Relaxed structures: P-31m InSiTe3(0001) on P-3m1 CaZn2P2(0001)

1 cell of InSiTe3(0001) on 3 of CaZn2P2(0001), with [2-1-10] along [1-100]; the film is strained by −2.1% and −2.1% in the plane and +1.8% along its normal. The learned potential PET-MAD placed the film on the substrate, for up to three pairs of terminations. DFT then relaxed up to 6 Å on each side of the interface, with the rest of the substrate held and the rest of the film rigid, and the same atoms of each slab alone.

The interface (12 Ca, 8 In, 24 P, 8 Si, 24 Te and 24 Zn atoms), relaxed in r2SCAN+rVV10:
100
Lattice="0 6.9347 0 -6.0056 -3.4673 0 0 0 67.2" pbc="T T F"
Zn -4.005 -2.311 6.864
Zn -2.003 1.157 6.864
Zn -0.001 4.624 6.864
P -2.005 -1.156 7.221
P -4.006 2.311 7.221
P -0.003 2.312 7.221
Ca -4.005 0 9.133
Ca -0.001 0 9.133
Ca -2.003 3.467 9.133
P -4.004 -2.312 10.903
P -2.002 1.155 10.903
P 0 4.622 10.903
Zn -2.002 -1.156 11.6
Zn -4.004 2.312 11.6
Zn 0 2.312 11.6
Zn -4.004 -2.312 13.408
Zn -2.002 1.156 13.408
Zn 0 4.623 13.408
P -2.002 -1.156 14.112
P -4.004 2.312 14.112
P 0 2.312 14.112
Ca -4.004 0 15.899
Ca 0 0 15.899
Ca -2.002 3.467 15.899
P -4.004 -2.312 17.686
P -2.002 1.156 17.686
P 0 4.623 17.686
Zn -2.002 -1.156 18.39
Zn -4.004 2.312 18.39
Zn 0 2.312 18.39
Zn -4.004 -2.312 20.198
Zn -2.002 1.156 20.198
Zn 0 4.623 20.198
P -2.002 -1.156 20.902
P -4.004 2.312 20.902
P 0 2.312 20.902
Ca -4.004 0 22.689
Ca 0 0 22.689
Ca -2.002 3.467 22.689
P -4.004 -2.312 24.476
P -2.002 1.156 24.476
P 0 4.623 24.476
Zn -2.002 -1.156 25.18
Zn -4.004 2.312 25.18
Zn 0 2.312 25.18
Zn -4.004 -2.312 26.988
Zn -2.002 1.156 26.988
Zn 0 4.623 26.988
P -2.003 -1.155 27.677
P -4.006 2.313 27.677
P -0.002 2.312 27.677
Ca -4.006 0 29.476
Ca -0.003 0 29.481
Ca -2.004 3.467 29.481
P -4.006 -2.311 31.302
P -2.006 1.153 31.301
P 0 4.62 31.299
Zn -2.006 -1.156 31.811
Zn -4.009 2.311 31.809
Zn -0.005 2.312 31.808
Te -0.06 2.26 34.687
Te -4.004 2.364 34.688
Te -1.936 5.724 34.688
Si -4.001 -0.019 35.419
In -6.003 3.448 36.648
In -1.998 3.445 36.646
Si -4.002 -0.02 37.733
Te -1.96 1.156 38.54
Te -3.998 4.557 38.539
Te -0.039 4.626 38.54
Te -3.993 2.335 41.964
Te -0.036 2.252 41.964
Te -1.935 5.719 41.964
Si -3.989 -0.034 42.74
In -5.988 3.436 43.897
In -1.988 3.432 43.893
Si -3.991 -0.033 45.05
Te -1.941 1.154 45.826
Te -3.984 4.534 45.828
Te -0.035 4.623 45.824
Te -3.993 2.335 49.304
Te -0.036 2.252 49.303
Te -1.935 5.719 49.304
Si -3.989 -0.034 50.08
In -5.988 3.436 51.236
In -1.988 3.432 51.233
Si -3.991 -0.033 52.39
Te -1.941 1.154 53.166
Te -3.984 4.534 53.168
Te -0.035 4.623 53.164
Te -3.993 2.335 56.644
Te -0.036 2.252 56.643
Te -1.935 5.719 56.644
Si -3.989 -0.034 57.419
In -5.987 3.436 58.567
In -1.986 3.431 58.562
Si -3.992 -0.038 59.716
Te -1.939 1.149 60.487
Te -3.986 4.527 60.491
Te -0.04 4.616 60.488

The strained slab of P-31m InSiTe3(0001) alone (8 In, 8 Si and 24 Te atoms), relaxed in r2SCAN+rVV10:
40
Lattice="0 6.9347 0 -6.0056 -3.4673 0 0 0 40.32" pbc="T T F"
Te -0.053 2.24 7.27
Te -4.007 2.328 7.27
Te -1.955 5.708 7.268
Si -4.006 -0.042 8.038
In -2.003 3.426 9.18
In -0.002 6.892 9.181
Si -4.005 -0.042 10.349
Te -1.948 1.145 11.104
Te -4.004 4.518 11.104
Te -0.056 4.612 11.105
Te -0.047 2.242 14.5
Te -4.003 2.325 14.501
Te -1.946 5.709 14.501
Si -4 -0.044 15.277
In -5.999 3.426 16.433
In -1.999 3.422 16.43
Si -4.001 -0.044 17.587
Te -1.952 1.144 18.363
Te -3.994 4.524 18.365
Te -0.046 4.613 18.361
Te -0.047 2.242 21.84
Te -4.003 2.325 21.841
Te -1.946 5.709 21.841
Si -4 -0.044 22.616
In -5.999 3.426 23.773
In -1.999 3.422 23.77
Si -4.001 -0.044 24.927
Te -1.952 1.144 25.703
Te -3.994 4.524 25.705
Te -0.046 4.613 25.701
Te -0.047 2.242 29.18
Te -4.003 2.325 29.181
Te -1.946 5.709 29.181
Si -4 -0.044 29.956
In -5.997 3.425 31.104
In -1.996 3.421 31.099
Si -4.003 -0.048 32.253
Te -1.95 1.139 33.024
Te -3.997 4.516 33.028
Te -0.05 4.606 33.025
